Relaxed point defects in Sr3CdB8S16 (P2)

Each is one defect in a periodic cell, named by the atoms that it adds and removes. Nearby atoms may have rearranged, and its site needn't be the most stable one. Unless it was free, the lattice is the bulk crystal's, which may come from another functional.

One interstitial B atom (B17Cd2S32Sr6, charge +2, atomic moments summing to 0.5 μB), loosely relaxed in r2SCAN:
57
Lattice="0 10.3962 0 -10.1613 5.1981 -0.025 -0.0283 5.1981 10.175" pbc="T T T"
S -7.659 9.044 1.024
S -7.618 14.139 1.126
S -2.607 6.47 1.194
S -2.63 11.644 1.2
B -7.64 7.433 1.955
S -9.078 6.401 2.343
S -6.216 6.423 2.39
B -7.814 10.225 2.514
S -9.168 11.617 2.469
B -7.6 15.471 2.501
S -1.214 3.897 2.587
B -2.686 5.17 2.628
B -2.59 7.762 2.632
S -1.205 9.096 2.602
B -7.781 12.935 2.617
B -2.598 12.948 2.635
S -4.084 3.832 2.667
S -4.086 9.026 2.709
B -2.671 10.381 2.667
S -6.329 11.542 2.87
S -7.676 14.265 3.986
S -2.71 6.483 4.057
S -7.752 9.22 4.129
S -2.664 11.684 4.073
B -6.865 10.759 4.489
Sr -0.143 5.313 5.091
Sr -0.032 10.541 5.09
Cd -4.743 8.279 5.224
Cd -4.999 13.701 5.183
S -7.036 11.709 5.974
S -7.521 16.939 6.081
S -2.456 9.135 6.227
S -2.595 14.322 6.195
S -8.887 9.26 7.446
B -7.358 10.448 7.419
B -7.576 7.845 7.483
S -6.038 9.048 7.483
B -7.56 15.724 7.545
B -2.604 5.247 7.618
S -3.966 6.595 7.569
S -3.96 11.74 7.616
S -1.098 11.746 7.65
B -2.541 13.017 7.636
S -9.009 14.389 7.618
S -6.123 14.417 7.644
S -1.102 6.499 7.663
B -2.481 7.832 7.654
B -2.564 10.453 7.662
B -7.564 13.286 7.866
S -7.52 11.724 8.877
S -7.643 16.995 8.972
S -2.541 9.126 9.084
S -2.571 14.34 9.052
Sr -5.035 7.821 10.132
Sr -0.111 10.417 10.15
Sr -4.996 13.004 10.135
Sr -0.058 15.46 10.097

S in place of one Sr atom (B16Cd2S33Sr5, charge -2), loosely relaxed in r2SCAN:
56
Lattice="0 10.3962 0 -10.1613 5.1981 -0.025 -0.0283 5.1981 10.175" pbc="T T T"
Sr -0.006 10.349 0.012
S -2.499 6.549 1.129
S -7.494 9.078 1.067
S -2.577 11.649 1.104
S -7.568 14.188 1.07
S -1.144 3.887 2.414
S -8.847 6.425 2.36
B -7.47 7.698 2.446
B -2.555 2.623 2.455
S -3.992 3.911 2.527
B -7.446 5.152 2.455
B -2.557 5.235 2.527
S -6.017 6.435 2.519
B -7.441 10.356 2.517
B -2.431 7.799 2.616
S -1.071 9.147 2.631
B -2.516 10.369 2.566
S -8.927 11.591 2.565
S -6.055 11.67 2.572
B -7.518 12.927 2.557
S -3.935 9.066 2.66
S -7.418 9.007 3.928
S -7.506 14.265 3.935
S -2.473 6.455 3.991
S -2.536 11.784 3.967
S -0.746 11.925 4.798
Sr -0.069 4.773 5.066
Cd -5.154 14.171 5.056
Cd -5.025 8.981 5.155
S -7.744 11.6 6.143
S -7.714 16.837 6.132
S -2.624 9.119 6.218
S -2.773 14.25 6.262
S -6.246 9.029 7.54
B -7.768 12.926 7.54
S -6.27 14.195 7.493
B -7.702 15.533 7.512
B -7.688 18.08 7.539
S -1.258 6.415 7.603
S -4.125 6.523 7.562
B -2.653 7.767 7.595
B -7.672 10.349 7.578
S -4.114 11.654 7.642
S -9.137 14.248 7.554
S -9.1 9.021 7.653
B -2.669 10.389 7.705
B -2.682 12.94 7.742
B -2.762 15.597 7.652
S -1.277 11.684 7.877
S -7.677 11.645 9.007
S -7.634 16.807 8.995
S -2.612 9.023 9.085
S -2.705 14.326 9.114
Sr -5.118 12.907 10.145
Sr -10.146 15.546 10.135
Sr -5.126 18.1 10.124

S in place of one Sr atom (B16Cd2S33Sr5, charge -1, atomic moments summing to 0.7 μB), loosely relaxed in r2SCAN:
56
Lattice="0 10.3962 0 -10.1613 5.1981 -0.025 -0.0283 5.1981 10.175" pbc="T T T"
S -2.535 6.482 1.125
S -7.534 9.074 1.092
S -7.568 14.227 1.109
S -2.529 11.652 1.156
S -8.921 6.446 2.436
B -2.446 2.599 2.53
S -1.074 3.9 2.471
B -7.487 5.16 2.518
S -6.072 6.455 2.547
B -7.515 7.727 2.496
B -7.456 10.372 2.523
S -3.931 3.832 2.614
B -2.545 5.197 2.561
B -2.444 7.757 2.591
S -3.907 9.063 2.645
S -1.037 9.058 2.564
B -2.445 10.309 2.56
S -8.937 11.615 2.551
S -6.065 11.675 2.584
B -7.523 12.94 2.574
S -2.501 6.45 3.995
S -7.464 9.034 3.955
S -2.362 11.693 4.008
S -7.53 14.268 3.971
S -0.526 11.747 4.83
Sr -0.021 5.031 5.089
Cd -5.101 8.908 5.141
Cd -5.208 14.249 5.105
S -7.723 16.85 6.138
S -2.702 9.073 6.162
S -7.702 11.633 6.156
S -2.772 14.272 6.185
S -6.278 14.231 7.543
B -7.719 15.554 7.535
B -7.708 18.104 7.545
S -1.26 6.433 7.594
S -4.129 6.496 7.581
B -2.676 7.759 7.582
S -6.257 9.032 7.558
S -9.112 9.051 7.628
B -7.668 10.367 7.583
B -2.726 10.377 7.604
S -4.141 11.67 7.57
S -1.291 11.662 7.643
B -7.762 12.946 7.56
B -2.703 12.942 7.631
S -9.143 14.258 7.555
B -2.742 15.59 7.628
S -2.64 9.058 9.031
S -7.685 11.657 9.022
S -2.674 14.276 9.05
S -7.67 16.84 9.008
Sr -10.172 15.567 10.085
Sr -5.122 12.911 10.151
Sr -0.031 15.537 10.16
Sr -5.127 18.109 10.155

S in place of one Cd atom (B16CdS33Sr6, charge +2), loosely relaxed in r2SCAN:
56
Lattice="0 10.3962 0 -10.1613 5.1981 -0.025 -0.0283 5.1981 10.175" pbc="T T T"
Sr -5.042 7.811 0.002
Sr -5.069 12.842 0.045
S -2.538 6.465 1.107
S -7.592 9.078 1.142
S -2.502 11.673 1.115
S -7.544 14.261 1.109
S -1.111 3.889 2.541
B -7.488 5.172 2.507
S -8.99 6.441 2.504
S -6.165 6.517 2.535
S -9.001 11.704 2.52
S -3.953 3.846 2.613
B -2.586 5.207 2.557
B -2.513 7.727 2.565
B -7.639 7.802 2.592
S -3.934 9.068 2.632
S -1.123 9.052 2.572
B -7.541 10.34 2.578
B -2.588 10.405 2.559
S -6.17 11.659 2.587
B -2.461 12.928 2.574
B -7.581 12.981 2.559
S -2.597 6.46 3.98
S -7.653 9.072 4.001
S -2.537 11.67 3.986
S -7.504 14.289 3.975
Sr -10.136 15.601 5.034
Sr -0.035 5.201 5.076
Cd -5.067 14.214 5.078
S -5.006 9.04 5.655
S -7.609 11.7 6.068
S -7.583 16.857 6.064
S -2.999 9.053 6.241
S -2.649 14.267 6.161
S -6.118 9.066 7.438
B -7.579 10.442 7.47
B -7.639 12.962 7.499
S -6.179 14.255 7.497
B -7.582 15.586 7.506
B -7.65 18.113 7.454
S -1.247 6.514 7.568
S -8.974 9.094 7.554
S -1.251 11.571 7.551
S -4.104 11.751 7.629
B -2.606 12.946 7.585
S -9.036 14.287 7.561
B -2.648 15.561 7.626
S -4.11 6.386 7.691
B -2.75 7.699 7.686
B -2.785 10.409 7.684
S -7.588 11.664 8.941
S -7.618 16.891 8.933
S -2.498 14.238 9.022
S -2.662 9.067 9.061
Sr -10.149 10.402 10.095
Sr -10.175 15.608 10.103

S in place of one Cd atom (B16CdS33Sr6, charge +1, atomic moments summing to 0.7 μB), loosely relaxed in r2SCAN:
56
Lattice="0 10.3962 0 -10.1613 5.1981 -0.025 -0.0283 5.1981 10.175" pbc="T T T"
Sr -5.045 7.81 0.023
Sr -5.07 12.842 0.068
S -2.534 6.463 1.126
S -7.589 9.092 1.111
S -2.505 11.665 1.131
S -7.556 14.269 1.079
S -1.098 3.884 2.544
B -7.494 5.192 2.482
S -8.99 6.454 2.482
S -6.148 6.518 2.532
S -9.006 11.699 2.501
B -7.574 12.974 2.529
S -3.95 3.841 2.618
B -2.565 5.195 2.573
B -2.51 7.738 2.586
B -7.611 7.799 2.559
S -3.935 9.056 2.646
S -1.103 9.057 2.58
B -7.545 10.363 2.557
B -2.571 10.383 2.579
S -6.158 11.674 2.595
B -2.464 12.93 2.588
S -7.513 14.295 3.945
S -2.579 6.454 3.997
S -7.628 9.077 3.974
S -2.531 11.666 4.001
Sr -10.135 15.624 5.021
Sr -0.025 5.213 5.058
Cd -5.077 14.2 5.055
S -5.003 9.037 5.649
S -7.613 11.704 6.057
S -7.579 16.86 6.058
S -2.653 14.264 6.178
S -2.995 9.049 6.25
S -6.13 9.07 7.428
B -7.659 18.115 7.447
S -8.989 9.096 7.544
B -7.596 10.448 7.459
B -7.655 12.966 7.489
S -6.191 14.255 7.488
B -7.596 15.587 7.497
S -1.25 6.508 7.578
S -1.253 11.565 7.559
B -2.61 12.941 7.602
S -9.054 14.292 7.554
B -2.653 15.556 7.645
S -4.112 6.386 7.71
B -2.751 7.696 7.701
B -2.787 10.402 7.699
S -4.106 11.743 7.651
S -7.602 11.671 8.932
S -7.621 16.894 8.926
S -2.498 14.233 9.041
S -2.659 9.062 9.08
Sr -10.157 10.385 10.109
Sr -10.178 15.592 10.118

S in place of one B atom (B15Cd2S33Sr6, charge +3), relaxed in r2SCAN:
56
Lattice="0 10.3962 0 -10.1613 5.1981 -0.025 -0.0283 5.1981 10.175" pbc="T T T"
Sr -0.097 5.01 0.029
Sr -5.077 7.726 0.02
Sr -0.013 0.14 0.137
S -7.594 9.109 1.137
S -2.566 6.441 1.18
S -2.596 11.711 1.184
S -7.595 14.328 1.244
B -7.624 12.718 2.123
S -9.049 11.645 2.439
S -1.159 9.103 2.548
S -6.178 11.718 2.529
S -1.168 3.874 2.648
S -8.998 6.501 2.593
S -6.12 6.54 2.569
B -2.533 7.75 2.602
B -7.571 7.781 2.568
S -4.015 9.048 2.567
B -7.546 10.358 2.572
B -2.633 10.393 2.598
S -4.041 3.868 2.697
B -2.608 5.198 2.666
B -7.509 5.259 2.687
B -2.584 12.964 2.662
S -7.537 9.085 4.031
S -2.595 6.508 4.053
S -2.717 11.654 4.053
S -7.509 14.64 4.342
Cd -5.036 8.879 4.965
Sr -0.212 10.387 5.044
Sr -0.029 5.31 5.07
Cd -5.06 13.801 5.075
S -7.561 16.344 5.626
S -7.605 11.726 6.086
S -2.678 9.034 6.18
S -2.552 14.273 6.218
B -7.632 15.39 7.316
S -7.552 7.771 7.385
B -7.697 12.967 7.517
S -9.132 14.225 7.516
S -6.16 14.181 7.49
S -4.088 6.477 7.594
B -2.636 7.728 7.619
S -5.717 9.65 7.597
B -2.83 10.323 7.622
B -7.425 10.595 7.597
S -4.439 11.331 7.591
S -1.197 6.442 7.651
S -8.869 9.281 7.693
S -1.341 11.598 7.663
B -2.143 13.235 7.652
B -2.678 15.621 7.651
S -7.646 16.687 8.783
S -2.616 9.037 9.044
S -7.654 11.803 9.045
S -2.506 14.279 9.082
Sr -5.087 7.796 10.138

S in place of one B atom (B15Cd2S33Sr6, charge +1), loosely relaxed in r2SCAN:
56
Lattice="0 10.3962 0 -10.1613 5.1981 -0.025 -0.0283 5.1981 10.175" pbc="T T T"
Sr -0.001 5.147 0.014
Sr -5.105 7.77 -0.007
Sr -5.058 12.882 0.001
Sr -0.065 10.386 0.064
S -2.548 6.464 1.132
S -7.56 14.353 1.092
S -7.564 9.179 1.154
S -2.547 11.695 1.157
B -7.525 5.267 2.526
S -9.005 6.518 2.528
S -3.979 9.066 2.533
S -9.008 11.737 2.547
B -7.571 13.024 2.535
S -4.006 3.869 2.618
S -1.141 3.896 2.58
B -2.599 5.197 2.588
S -6.141 6.577 2.587
B -7.603 7.843 2.557
B -2.518 7.756 2.562
S -1.126 9.088 2.558
B -2.577 10.405 2.591
B -7.527 10.475 2.581
S -6.131 11.765 2.62
B -2.541 12.965 2.622
S -2.612 6.496 4.004
S -7.556 9.141 4.004
S -2.624 11.67 4.021
S -7.54 14.323 3.97
Cd -5 8.593 4.832
Sr -0.068 5.218 5.041
Sr -0.1 10.43 5.014
Cd -5.089 14.164 5.05
S -7.69 16.815 6.022
S -2.635 9.024 6.174
S -2.666 14.216 6.182
S -7.585 11.708 6.302
S -5.93 8.645 7.242
B -7.544 18.023 7.44
S -6.242 14.275 7.518
S -9.164 14.358 7.476
B -7.666 15.584 7.479
S -4.016 6.409 7.618
S -1.161 6.398 7.612
B -2.593 7.704 7.604
S -8.934 9.031 7.63
B -2.677 10.328 7.623
S -4.085 11.626 7.617
S -1.21 11.621 7.615
B -2.641 12.896 7.626
B -2.629 15.515 7.635
B -7.775 13.093 7.665
S -7.367 10.387 7.859
S -7.62 16.844 8.942
S -2.582 9.015 9.038
S -2.574 14.209 9.054
S -8.011 12.167 9.306

S in place of one B atom (B15Cd2S33Sr6, charge +2, atomic moments summing to 0.7 μB), relaxed in r2SCAN:
56
Lattice="0 10.3962 0 -10.1613 5.1981 -0.025 -0.0283 5.1981 10.175" pbc="T T T"
Sr -0.119 5.029 0.002
Sr -5.063 7.738 -0.011
Sr -0.075 10.461 0.101
S -7.633 9.079 1.115
S -2.567 6.474 1.176
S -2.619 11.696 1.169
S -7.613 14.322 1.26
B -7.642 12.7 2.111
S -9.075 11.641 2.434
B -7.58 10.342 2.541
S -6.197 11.695 2.474
S -4.047 3.879 2.633
S -1.176 3.871 2.608
B -2.612 5.203 2.63
S -9.015 6.485 2.59
S -6.136 6.542 2.551
B -7.593 7.777 2.56
B -2.548 7.755 2.625
S -4.036 9.052 2.608
S -1.175 9.108 2.579
B -2.648 10.397 2.604
B -2.595 12.964 2.628
B -7.517 5.263 2.697
S -2.607 6.487 4.047
S -7.563 9.091 4.004
S -2.712 11.674 4.039
S -7.469 14.662 4.37
Cd -5.027 9.09 5.025
Sr -0.086 5.232 5.082
Sr -0.19 10.431 5.072
Cd -4.916 14.036 5.107
S -7.492 16.343 5.672
S -7.679 11.654 6.072
S -2.622 9.083 6.196
S -2.573 14.29 6.224
B -7.62 15.337 7.335
S -5.835 9.561 7.514
B -7.724 12.893 7.501
S -6.181 14.102 7.487
S -9.134 14.187 7.499
S -4.06 6.509 7.591
S -7.493 7.754 7.575
B -2.608 7.761 7.616
B -2.618 10.403 7.639
B -7.497 10.503 7.563
S -3.976 11.73 7.61
S -1.182 6.448 7.654
S -8.968 9.163 7.705
S -1.127 11.67 7.664
B -2.525 12.992 7.662
B -2.661 15.599 7.672
S -7.661 16.563 8.85
S -2.595 9.068 9.049
S -7.679 11.72 9.021
S -2.568 14.288 9.089
Sr -5.077 7.838 10.102

Sr in place of one S atom (B16Cd2S31Sr7, charge +2), relaxed in r2SCAN:
56
Lattice="0 10.3962 0 -10.1613 5.1981 -0.025 -0.0283 5.1981 10.175" pbc="T T T"
Sr -5.09 7.784 0.018
Sr -10.14 10.442 0.008
Sr -5.094 13.004 0.042
Sr 0 10.417 0.052
S -2.573 6.502 1.199
S -7.619 9.089 1.156
S -2.556 11.727 1.189
S -7.59 14.301 1.198
S -1.166 3.943 2.61
B -2.628 5.209 2.624
S -9.013 6.464 2.601
S -6.152 6.528 2.631
B -7.64 7.806 2.607
B -2.566 7.822 2.614
S -4.015 9.098 2.591
S -1.146 9.112 2.618
B -7.587 10.398 2.574
B -2.591 10.409 2.602
S -9.024 11.706 2.581
S -6.155 11.703 2.606
B -7.601 12.989 2.617
B -2.543 12.999 2.64
B -7.548 15.592 2.616
S -4.031 3.877 2.669
S -7.636 9.094 4.022
S -2.642 6.521 4.065
S -2.576 11.702 4.061
S -7.538 14.283 4.07
Sr -0.03 5.256 5.128
Cd -5.101 6.69 5.083
Sr -5.12 10.356 5.141
Cd -5.075 13.989 5.139
Sr -10.139 15.643 5.145
S -2.592 9.113 6.207
S -7.587 11.522 6.234
S -2.635 14.316 6.193
S -7.493 17.106 6.215
S -4.063 6.564 7.59
B -2.576 7.824 7.635
B -7.683 8.162 7.636
S -9.339 9.061 7.62
B -7.686 10.055 7.638
S -4.043 11.731 7.626
B -7.596 12.875 7.627
B -2.586 13.01 7.638
S -6.154 14.27 7.581
B -2.651 15.621 7.64
B -7.52 15.711 7.624
S -1.194 6.503 7.663
B -2.624 10.413 7.657
S -1.181 11.697 7.668
S -8.939 14.33 7.656
S -7.55 11.5 9.03
S -7.583 17.078 9.009
S -2.619 9.108 9.078
S -2.613 14.323 9.058

Sr in place of one S atom (B16Cd2S31Sr7, charge +4), loosely relaxed in r2SCAN:
56
Lattice="0 10.3962 0 -10.1613 5.1981 -0.025 -0.0283 5.1981 10.175" pbc="T T T"
Sr -0.047 5.152 0.081
Sr -5.021 7.837 0.092
Sr -0.073 10.418 0.129
Sr -5.047 12.986 0.09
S -2.538 6.494 1.156
S -7.598 9.081 1.211
S -2.589 11.683 1.176
S -7.571 14.337 1.213
S -3.993 3.889 2.621
S -1.132 3.881 2.557
B -2.563 5.185 2.568
S -8.978 6.479 2.646
B -2.488 7.794 2.583
S -3.972 9.046 2.644
S -1.105 9.105 2.587
B -7.57 10.413 2.602
B -2.57 10.386 2.61
S -9.012 11.707 2.595
S -6.144 11.722 2.592
B -7.593 12.999 2.616
B -2.535 12.975 2.608
S -6.117 6.54 2.726
B -7.609 7.822 2.676
B -7.527 15.604 2.663
S -2.479 6.485 4.012
S -2.543 11.701 4.042
S -7.581 9.122 4.086
S -7.525 14.281 4.092
Cd -4.827 6.855 4.988
Cd -5.059 14.128 5.038
Sr -0.055 5.119 5.07
Sr -0.062 10.355 5.124
Sr -5.055 10.502 5.065
S -2.645 9.089 6.185
S -7.683 11.731 6.212
S -2.682 14.261 6.169
S -7.613 16.957 6.215
S -4.101 6.542 7.521
S -1.217 6.445 7.615
B -2.587 7.79 7.598
B -2.624 12.969 7.639
B -7.599 13.077 7.626
S -6.125 14.304 7.598
S -9.002 14.357 7.649
B -7.533 15.602 7.632
B -2.675 15.579 7.595
S -8.972 9.141 7.701
B -2.653 10.38 7.661
B -7.96 10.699 7.667
S -4.08 11.686 7.671
S -1.205 11.676 7.657
B -8.018 17.954 7.66
S -2.61 14.309 9.03
S -2.614 9.051 9.054
S -7.677 11.751 9.091
S -7.655 16.914 9.087

Sr in place of one S atom (B16Cd2S31Sr7, charge -4), loosely relaxed in r2SCAN:
56
Lattice="0 10.3962 0 -10.1613 5.1981 -0.025 -0.0283 5.1981 10.175" pbc="T T T"
Sr -0.009 5.113 0.062
S -2.585 11.653 1.047
S -2.474 6.523 1.059
S -7.584 9.124 1.115
S -7.72 14.253 1.079
S -3.904 3.902 2.305
S -6.291 6.442 2.404
B -2.539 2.569 2.46
S -1.067 3.835 2.548
B -2.484 5.169 2.456
S -9.134 6.533 2.499
B -7.654 7.782 2.491
B -2.461 7.781 2.548
S -1.096 9.135 2.545
B -7.586 10.419 2.539
B -2.608 10.373 2.509
B -7.727 15.578 2.474
S -3.955 9.013 2.567
S -9.106 11.639 2.562
S -6.244 11.776 2.598
B -7.745 12.993 2.562
S -2.37 6.426 3.901
S -7.599 9.087 3.945
S -2.651 11.694 3.912
S -7.855 14.33 3.918
Cd -5.084 6.72 5.055
Sr -0.102 10.489 5.099
Cd -5.115 14.27 5.126
Sr -9.987 10.42 5.198
Sr -5.612 9.724 6.111
S -2.617 9.102 6.25
S -7.635 11.914 6.267
S -2.276 14.31 6.286
S -7.813 16.889 6.312
S -3.927 11.793 7.626
S -9.216 14.359 7.639
B -2.443 5.198 7.711
S -3.888 6.434 7.737
S -1.049 6.545 7.68
B -7.35 7.801 7.75
B -2.54 7.783 7.689
S -8.657 9.232 7.688
B -2.571 10.412 7.685
S -1.072 11.643 7.711
B -2.404 13.011 7.659
B -7.757 13.131 7.747
B -7.79 15.68 7.76
B -7.442 10.686 7.858
S -6.346 14.4 7.869
S -2.631 9.098 9.103
S -2.499 14.261 9.125
S -7.842 11.945 9.25
S -7.806 16.904 9.227
Sr -5.294 18.195 9.983
Sr -10.169 20.749 10.101
Sr -5.138 12.91 10.16

Sr in place of one S atom (B16Cd2S31Sr7, charge +3, atomic moments summing to 0.5 μB), loosely relaxed in r2SCAN:
56
Lattice="0 10.3962 0 -10.1613 5.1981 -0.025 -0.0283 5.1981 10.175" pbc="T T T"
Sr -0.034 5.17 0.071
Sr -5.027 7.833 0.072
Sr -0.062 10.396 0.121
Sr -5.045 12.979 0.09
S -2.541 6.5 1.159
S -7.616 9.103 1.169
S -2.558 11.697 1.172
S -7.6 14.311 1.165
S -3.983 3.886 2.624
S -1.129 3.899 2.581
B -7.564 5.214 2.593
B -2.567 5.201 2.581
S -9.025 6.486 2.6
S -6.167 6.54 2.589
B -7.631 7.811 2.609
B -2.495 7.803 2.585
S -3.967 9.069 2.625
S -1.104 9.11 2.591
B -7.59 10.41 2.584
B -2.562 10.397 2.598
S -9.041 11.698 2.58
S -6.172 11.726 2.593
B -7.633 13.001 2.598
B -2.528 12.987 2.608
S -2.485 6.511 4.013
S -7.587 9.106 4.043
S -2.539 11.705 4.04
S -7.577 14.294 4.035
Cd -4.908 6.681 5.025
Sr -0.058 5.139 5.077
Sr -0.049 10.369 5.114
Sr -5.063 10.457 5.068
Cd -5.095 14.287 5.057
S -2.625 9.073 6.226
S -7.666 11.72 6.213
S -2.642 14.272 6.208
S -7.61 16.953 6.233
B -2.587 12.973 7.645
B -7.602 13.067 7.634
S -9.005 14.348 7.646
S -6.134 14.29 7.621
B -7.535 15.595 7.648
B -2.643 15.585 7.645
S -1.17 6.45 7.651
S -4.043 6.543 7.659
B -2.559 7.785 7.664
S -8.982 9.139 7.681
B -2.619 10.38 7.675
B -7.95 10.683 7.666
S -4.047 11.683 7.677
S -1.169 11.676 7.659
B -8.016 17.954 7.665
S -2.592 9.076 9.095
S -7.684 11.736 9.093
S -2.586 14.288 9.063
S -7.642 16.908 9.096

Sr in place of one S atom (B16Cd2S31Sr7, charge +1, atomic moments summing to 0.6 μB), relaxed in r2SCAN:
56
Lattice="0 10.3962 0 -10.1613 5.1981 -0.025 -0.0283 5.1981 10.175" pbc="T T T"
Sr -5.09 7.768 0.026
Sr -10.138 10.424 0.002
Sr -5.098 12.998 0.035
Sr -0.002 10.414 0.052
S -7.621 9.09 1.138
S -2.549 6.516 1.17
S -2.54 11.725 1.158
S -7.609 14.299 1.175
S -3.999 3.88 2.592
S -1.14 3.943 2.599
B -2.605 5.216 2.595
S -9.042 6.478 2.59
S -6.185 6.528 2.6
B -7.65 7.802 2.587
B -2.533 7.824 2.598
S -3.99 9.101 2.574
S -1.122 9.125 2.604
B -7.601 10.398 2.556
B -2.572 10.415 2.578
S -9.052 11.69 2.557
S -6.183 11.712 2.593
B -7.647 12.992 2.598
B -2.531 13.011 2.598
B -7.584 15.589 2.603
S -2.596 6.532 4.032
S -7.637 9.099 4.005
S -2.565 11.713 4.029
S -7.622 14.269 4.037
Sr -0.022 5.263 5.131
Cd -5.122 6.526 5.097
Sr -5.105 10.368 5.117
Cd -5.077 14.173 5.144
Sr -10.141 15.654 5.143
S -2.58 9.118 6.223
S -2.564 14.31 6.225
S -7.583 11.502 6.266
S -7.539 17.11 6.26
S -4.032 6.571 7.629
S -9.365 9.062 7.641
S -4.016 11.738 7.629
S -1.169 6.516 7.678
B -2.562 7.827 7.659
B -7.715 8.145 7.668
B -7.7 10.035 7.668
B -2.606 10.419 7.669
S -1.155 11.693 7.685
B -7.605 12.87 7.661
B -2.551 13.02 7.655
S -8.972 14.313 7.654
S -6.19 14.252 7.658
B -2.623 15.623 7.655
B -7.546 15.698 7.658
S -2.611 9.119 9.095
S -7.561 11.483 9.058
S -2.611 14.325 9.082
S -7.607 17.067 9.05

Sr in place of one S atom (B16Cd2S31Sr7, charge -3, atomic moments summing to 0.5 μB), loosely relaxed in r2SCAN:
56
Lattice="0 10.3962 0 -10.1613 5.1981 -0.025 -0.0283 5.1981 10.175" pbc="T T T"
Sr -5.055 7.813 0.042
Sr -0.013 5.145 0.054
S -2.469 6.551 1.071
S -7.597 9.125 1.107
S -2.576 11.658 1.073
S -7.714 14.254 1.065
S -3.891 3.92 2.318
S -6.297 6.448 2.384
B -2.527 2.585 2.478
S -1.056 3.85 2.538
B -2.472 5.186 2.456
S -9.135 6.538 2.497
B -7.658 7.784 2.486
B -7.59 10.421 2.539
B -2.597 10.391 2.546
S -9.102 11.647 2.549
B -7.73 15.581 2.459
B -2.455 7.801 2.569
S -3.949 9.037 2.63
S -1.09 9.149 2.565
S -6.243 11.773 2.614
B -7.741 12.998 2.554
S -2.362 6.435 3.907
S -7.61 9.086 3.943
S -2.632 11.72 3.936
S -7.852 14.336 3.905
Cd -5.07 6.631 5.008
Sr -10.052 10.41 5.14
Sr -0.072 10.507 5.11
Cd -5.104 14.174 5.092
Sr -5.564 9.647 6.071
S -7.642 11.888 6.23
S -2.592 9.094 6.252
S -2.321 14.306 6.297
S -7.765 16.92 6.343
S -3.962 11.756 7.64
B -2.463 5.198 7.716
S -1.056 6.535 7.68
B -2.536 7.781 7.695
S -8.81 9.184 7.665
B -2.578 10.403 7.686
B -7.737 10.685 7.7
S -1.101 11.651 7.707
B -2.443 13.009 7.669
B -7.688 13.136 7.731
S -9.161 14.349 7.66
S -3.901 6.448 7.75
B -7.375 7.853 7.78
B -7.74 15.691 7.773
S -6.299 14.408 7.866
S -2.629 9.099 9.106
S -2.502 14.265 9.132
S -7.714 11.845 9.169
S -7.772 16.934 9.223
Sr -10.178 10.386 10.136
Sr -5.248 18.133 10.077

Cd in place of one S atom (B16Cd3S31Sr6, charge +2), loosely relaxed in r2SCAN:
56
Lattice="0 10.3962 0 -10.1613 5.1981 -0.025 -0.0283 5.1981 10.175" pbc="T T T"
Sr -0.027 0.038 0.034
Sr -5.034 12.905 0.029
S -2.546 6.446 1.129
S -2.505 11.703 1.119
S -7.555 9.02 1.192
S -7.544 14.332 1.17
S -3.964 9.068 2.492
S -1.108 9.073 2.527
B -7.51 10.397 2.539
B -2.553 10.389 2.527
S -8.978 11.648 2.484
B -7.566 12.956 2.549
S -3.986 3.845 2.618
S -1.116 3.888 2.582
B -2.577 5.191 2.604
B -2.509 7.743 2.562
S -6.112 11.689 2.585
B -2.513 12.963 2.588
B -7.527 15.571 2.647
S -8.983 6.47 2.661
B -7.57 7.779 2.674
S -6.121 6.494 2.858
S -2.598 6.497 3.999
S -2.599 11.646 3.986
S -7.551 14.211 4.038
S -7.505 9.124 4.077
Cd -4.98 9.407 4.857
Cd -5 13.698 5.036
Sr -0.072 5.278 5.057
Sr -0.121 10.309 5.087
Cd -6.755 6.333 5.541
S -2.75 9.091 6.138
S -7.622 11.678 6.109
S -2.647 14.269 6.145
S -4.129 6.478 7.546
S -4.079 11.717 7.542
B -7.654 12.991 7.498
S -6.154 14.237 7.517
S -8.997 14.376 7.501
B -7.52 15.589 7.457
S -1.254 6.477 7.586
B -2.696 7.753 7.57
S -9.093 9.092 7.641
S -6.222 9.097 7.622
B -7.639 10.448 7.551
B -2.7 10.4 7.591
S -1.207 11.644 7.598
B -2.609 12.968 7.585
B -2.708 15.58 7.589
B -7.661 8.041 7.991
S -7.617 16.849 8.914
S -2.645 9.073 8.994
S -7.695 11.726 8.974
S -2.607 14.276 9.015
Sr -0.048 10.322 10.153
Sr -5.094 12.882 10.151

Cd in place of one S atom (B16Cd3S31Sr6, charge +4), loosely relaxed in r2SCAN:
56
Lattice="0 10.3962 0 -10.1613 5.1981 -0.025 -0.0283 5.1981 10.175" pbc="T T T"
Sr -0.055 5.11 0.08
Sr -5.055 7.793 0.097
Sr -0.06 10.379 0.119
Sr -5.062 12.918 0.084
S -2.558 6.457 1.143
S -2.57 11.661 1.171
S -7.588 9.073 1.262
S -7.536 14.286 1.269
S -4.007 3.856 2.631
S -1.147 3.859 2.581
B -2.586 5.165 2.574
B -2.501 7.762 2.569
S -3.973 9.035 2.644
S -1.107 9.069 2.572
B -2.567 10.345 2.591
S -8.972 11.674 2.628
B -2.551 12.956 2.607
S -8.97 6.456 2.657
S -6.105 6.519 2.739
B -7.589 7.798 2.72
B -7.54 10.363 2.689
S -6.106 11.67 2.725
B -7.57 12.978 2.7
B -7.515 15.586 2.696
S -2.512 6.467 4.008
S -2.542 11.651 4.035
S -7.5 9.09 4.149
S -7.515 14.276 4.142
Cd -4.823 7.347 4.948
Cd -4.913 11.052 5.012
Sr -0.031 5.128 5.075
Sr -0.056 10.312 5.128
Cd -5.073 14.347 5.069
S -2.732 9.08 6.136
S -2.683 14.272 6.12
S -7.603 11.683 6.211
S -7.622 16.938 6.231
S -4.14 6.534 7.497
S -4.14 11.667 7.534
S -1.251 6.451 7.613
B -2.643 7.781 7.57
B -2.707 10.364 7.592
S -1.256 11.653 7.626
B -7.59 13.045 7.617
B -2.655 12.964 7.557
S -9.007 14.315 7.642
S -6.136 14.299 7.617
B -7.555 15.584 7.644
B -2.709 15.585 7.558
S -8.972 9.13 7.711
B -7.918 10.661 7.664
B -8.027 17.937 7.665
S -2.684 9.066 9.01
S -2.662 14.279 8.974
S -7.68 11.726 9.089
S -7.683 16.893 9.1
